Relaxed surfaces of GaOCl (Pca21)

Miller indices refer to the conventional cell with roughly a = 5.7 Å, b = 8.3 Å, c = 5.1 Å. A slab's termination, or an adsorbate's site, needn't be the most stable one. Unless it was free, the lattice is the bulk crystal's, which may come from another functional.

A (010) slab (12 Cl, 12 Ga and 12 O atoms), relaxed in r2SCAN+rVV10 with the first 12 atoms held:
36
Lattice="5.0511 0 0 0 5.6272 0 0 0 36.0796" pbc="T T F"
Cl 0.935 0.063 15.208
Cl 3.46 2.751 15.208
Ga 4.041 3.277 17.16
Ga 1.516 5.164 17.16
O 0.757 3.518 17.659
O 3.283 4.923 17.659
O 0.757 0.704 18.421
O 3.283 2.109 18.421
Ga 4.041 0.463 18.919
Ga 1.516 2.351 18.919
Cl 0.935 2.876 20.872
Cl 3.46 5.564 20.872
Cl 0.937 0.061 6.965
Cl 3.463 2.752 6.965
Ga 4.04 3.277 8.919
Ga 1.515 5.164 8.919
O 0.756 3.519 9.418
O 3.282 4.922 9.418
O 0.757 0.704 10.178
O 3.282 2.109 10.178
Ga 4.041 0.463 10.677
Ga 1.515 2.35 10.677
Cl 0.934 2.876 12.63
Cl 3.46 5.565 12.63
Cl 0.934 0.062 23.449
Cl 3.46 2.752 23.449
Ga 4.041 3.277 25.402
Ga 1.515 5.164 25.402
O 0.757 3.518 25.902
O 3.282 4.923 25.902
O 0.756 0.705 26.662
O 3.282 2.109 26.662
Ga 4.04 0.463 27.161
Ga 1.515 2.35 27.161
Cl 0.937 2.875 29.115
Cl 3.463 5.566 29.115
